Relaxed crystal structures

ZnAlPS (R3m), relaxed in r2SCAN:
{"group": "R3m", "cell": {"a": 3.852, "c": 75.228}, "sites": [["Zn", "3a", 0, 0, 0], ["Zn", "3a", 0, 0, 0.1242], ["Zn", "3a", 0, 0, 0.3747], ["Zn", "3a", 0, 0, 0.7493], ["Al", "3a", 0, 0, 0.2495], ["Al", "3a", 0, 0, 0.4986], ["Al", "3a", 0, 0, 0.6249], ["Al", "3a", 0, 0, 0.8741], ["S", "3a", 0, 0, 0.0303], ["S", "3a", 0, 0, 0.4049], ["S", "3a", 0, 0, 0.6557], ["S", "3a", 0, 0, 0.7796], ["P", "3a", 0, 0, 0.1553], ["P", "3a", 0, 0, 0.2816], ["P", "3a", 0, 0, 0.5307], ["P", "3a", 0, 0, 0.9062]]}

Ag2Al2TeSe3 (C2), relaxed in r2SCAN:
{"group": "C2", "cell": {"a": 12.626, "b": 6.041, "c": 6.165, "beta": 117.68}, "sites": [["Ag", "4c", 0.1321, 0, 0.8745], ["Al", "4c", 0.1294, 0.5255, 0.3903], ["Te", "2a", 0, 0.2919, 0], ["Se", "2b", 0, 0.7356, 0.5], ["Se", "4c", 0.2489, 0.2687, 0.7088]]}
